Relaxed structures from a DFT study of HCN adsorbed on Hf/N-terminated HfN(100)

They can include metastable forms and reference structures, such as a clean host or a free molecule. Learned potentials proposed many of the starting structures, and made any amorphous part.

A slab (CHHf40N41), relaxed in rev-vdW-DF2 with the first 40 atoms held:
83
Lattice="10.1277 0 0 0 10.1277 0 0 0 22.5" pbc="T T F"
N 0.01 0 6
Hf 5.074 0 6
N 3.048 1.013 6
Hf 8.112 1.013 6
Hf 1.023 2.026 6
N 6.087 2.026 6
Hf 4.061 3.038 6
N 9.125 3.038 6
N 2.035 4.051 6
Hf 7.099 4.051 6
Hf 0.01 5.064 6
N 5.074 5.064 6
Hf 3.048 6.077 6
N 8.112 6.077 6
N 1.023 7.089 6
Hf 6.087 7.089 6
N 4.061 8.102 6
Hf 9.125 8.102 6
Hf 2.035 9.115 6
N 7.099 9.115 6
Hf 0.01 0 8.265
N 5.074 0 8.265
Hf 3.048 1.013 8.265
N 8.112 1.013 8.265
N 1.023 2.026 8.265
Hf 6.087 2.026 8.265
N 4.061 3.038 8.265
Hf 9.125 3.038 8.265
Hf 2.035 4.051 8.265
N 7.099 4.051 8.265
N 0.01 5.064 8.265
Hf 5.074 5.064 8.265
N 3.048 6.077 8.265
Hf 8.112 6.077 8.265
Hf 1.023 7.089 8.265
N 6.087 7.089 8.265
Hf 4.061 8.102 8.265
N 9.125 8.102 8.265
N 2.035 9.115 8.265
Hf 7.099 9.115 8.265
Hf 5.05 0.016 10.531
Hf 8.113 1.006 10.515
Hf 1.058 2.04 10.519
Hf 4.022 3.033 10.519
Hf 7.099 4.058 10.512
Hf 0.046 5.041 10.533
Hf 3.031 6.045 10.536
Hf 6.087 7.103 10.525
Hf 9.125 8.086 10.528
Hf 2.048 9.132 10.535
N 7.092 9.127 10.545
N 3.046 1.012 10.595
N 6.082 2.029 10.565
N 9.128 3.035 10.564
N 2.036 4.053 10.582
N 5.074 5.067 10.565
N 8.123 6.062 10.551
N 1.024 7.091 10.573
N 4.06 8.093 10.572
N 0.012 10.126 10.565
N 0.908 1.994 12.708
Hf 6.1 2.021 12.702
Hf 9.113 3.041 12.706
N 4.17 3.085 12.71
Hf 5.092 5.079 12.708
Hf 8.104 6.093 12.7
Hf 1.021 7.063 12.72
Hf 4.071 8.118 12.718
Hf 7.107 9.1 12.7
Hf 10.118 10.11 12.704
N 5.066 0.005 12.838
N 8.112 1.01 12.843
N 7.102 4.053 12.839
N 0.025 5.051 12.821
N 3.044 6.07 12.825
N 2.04 9.108 12.84
Hf 3.024 1.079 12.917
N 6.078 7.096 12.862
N 9.136 8.09 12.864
Hf 2.076 3.935 13.05
N 2.635 2.241 14.651
C 2.271 3.327 15.201
H 2.225 3.449 16.3

A slab (CHHf40N41), relaxed in rev-vdW-DF2 with the first 40 atoms held:
83
Lattice="10.1277 0 0 0 10.1277 0 0 0 22.5" pbc="T T F"
N 0.01 0 6
Hf 5.074 0 6
N 3.048 1.013 6
Hf 8.112 1.013 6
Hf 1.023 2.026 6
N 6.087 2.026 6
Hf 4.061 3.038 6
N 9.125 3.038 6
N 2.035 4.051 6
Hf 7.099 4.051 6
Hf 0.01 5.064 6
N 5.074 5.064 6
Hf 3.048 6.077 6
N 8.112 6.077 6
N 1.023 7.089 6
Hf 6.087 7.089 6
N 4.061 8.102 6
Hf 9.125 8.102 6
Hf 2.035 9.115 6
N 7.099 9.115 6
Hf 0.01 0 8.265
N 5.074 0 8.265
Hf 3.048 1.013 8.265
N 8.112 1.013 8.265
N 1.023 2.026 8.265
Hf 6.087 2.026 8.265
N 4.061 3.038 8.265
Hf 9.125 3.038 8.265
Hf 2.035 4.051 8.265
N 7.099 4.051 8.265
N 0.01 5.064 8.265
Hf 5.074 5.064 8.265
N 3.048 6.077 8.265
Hf 8.112 6.077 8.265
Hf 1.023 7.089 8.265
N 6.087 7.089 8.265
Hf 4.061 8.102 8.265
N 9.125 8.102 8.265
N 2.035 9.115 8.265
Hf 7.099 9.115 8.265
Hf 5.075 0.014 10.525
Hf 8.113 0.996 10.528
Hf 1.036 2.044 10.535
N 6.08 2.038 10.544
Hf 4.038 3.054 10.531
Hf 7.101 4.045 10.515
Hf 0.046 5.079 10.519
Hf 3.01 6.071 10.519
Hf 6.087 7.097 10.512
Hf 9.161 8.079 10.533
Hf 2.019 9.083 10.535
N 0.011 0.002 10.573
N 3.047 1.004 10.572
N 9.128 3.036 10.565
N 2.034 4.051 10.595
N 5.07 5.067 10.566
N 8.116 6.074 10.564
N 1.024 7.091 10.583
N 4.062 8.105 10.565
N 7.111 9.1 10.55
Hf 3.058 1.029 12.718
Hf 6.095 2.011 12.7
Hf 9.105 3.02 12.704
N 10.025 5.033 12.71
Hf 5.087 5.061 12.702
N 3.159 6.124 12.707
Hf 8.101 6.08 12.706
Hf 4.081 8.118 12.708
Hf 7.093 9.131 12.7
Hf 0.009 10.102 12.72
N 1.028 2.019 12.84
N 4.054 3.045 12.838
N 7.099 4.049 12.843
N 6.09 7.092 12.839
N 9.142 8.09 12.822
N 2.033 9.109 12.823
N 5.066 0.007 12.862
N 8.124 1 12.865
Hf 2.012 4.119 12.917
Hf 1.067 6.976 13.049
N 1.633 5.285 14.651
C 1.277 6.374 15.201
H 1.24 6.5 16.3
